Relaxed crystal structures

Ta9O21(PO4) (I-4), relaxed in r2SCAN:
{"group": "I-4", "cell": {"a": 15.614, "c": 3.832}, "sites": [["Ta", "2a", 0, 0, 0], ["Ta", "8g", 0.2198, 0.1067, 0.0082], ["Ta", "8g", 0.1151, 0.3276, 0.0023], ["P", "2c", 0, 0.5, 0.25], ["O", "2b", 0, 0, 0.5], ["O", "8g", 0.1154, 0.0541, 0.003], ["O", "8g", 0.1757, 0.2201, 0.0176], ["O", "8g", 0.0097, 0.2788, -0.0081], ["O", "8g", 0.2469, 0.3866, 0.0096], ["O", "8g", 0.3554, 0.1556, 0.0109], ["O", "8g", 0.064, 0.4474, 0.032]]}

Ta9O21(PO4) (P4/n), relaxed in r2SCAN:
{"group": "P4/n", "origin": 2, "cell": {"a": 15.612, "c": 3.832}, "sites": [["Ta", "2c", 0.25, 0.25, 0.7339], ["Ta", "8g", 0.4698, 0.3567, 0.7459], ["Ta", "8g", 0.365, 0.5777, 0.7501], ["P", "2a", 0.25, 0.75, 0], ["O", "2c", 0.25, 0.25, 0.2392], ["O", "8g", 0.3654, 0.3041, 0.7411], ["O", "8g", 0.4257, 0.4701, 0.7584], ["O", "8g", 0.2597, 0.5288, 0.7499], ["O", "8g", 0.4968, 0.6366, 0.7528], ["O", "8g", 0.6055, 0.4056, 0.7432], ["O", "8g", 0.3139, 0.6976, 0.781]]}

Ta9O21(PO4) (I-4), relaxed in HSE06:
{"group": "I-4", "cell": {"a": 15.604, "c": 3.829}, "sites": [["Ta", "2a", 0, 0, 0], ["Ta", "8g", 0.2198, 0.1063, 0.0093], ["Ta", "8g", 0.1154, 0.327, 0.0037], ["P", "2c", 0, 0.5, 0.25], ["O", "2b", 0, 0, 0.5], ["O", "8g", 0.1154, 0.0541, 0.0036], ["O", "8g", 0.1754, 0.2196, 0.0183], ["O", "8g", 0.0102, 0.2782, -0.0083], ["O", "8g", 0.2466, 0.3865, 0.0104], ["O", "8g", 0.3549, 0.1558, 0.0119], ["O", "8g", 0.063, 0.4462, 0.0334]]}

CsTaO3 (Pm-3m), relaxed in r2SCAN:
{"group": "Pm-3m", "cell": {"a": 4.11}, "sites": [["Cs", "1a", 0, 0, 0], ["Ta", "1b", 0.5, 0.5, 0.5], ["O", "3c", 0, 0.5, 0.5]]}

Ta2O5 (I-4), relaxed in PBEsol:
{"group": "I-4", "cell": {"a": 15.823, "c": 3.822}, "sites": [["Ta", "2a", 0, 0, 0], ["Ta", "8g", 0.2206, 0.1005, -0.0061], ["Ta", "8g", 0.1214, 0.3207, -0.0096], ["Ta", "2c", 0, 0.5, 0.25], ["O", "2b", 0, 0, 0.5], ["O", "8g", 0.1157, 0.0508, -0.0038], ["O", "8g", 0.1772, 0.214, -0.0049], ["O", "8g", 0.0131, 0.278, 0], ["O", "8g", 0.2479, 0.3877, -0.0057], ["O", "8g", 0.3498, 0.1606, -0.0073], ["O", "8g", 0.0776, 0.4398, -0.0107]]}
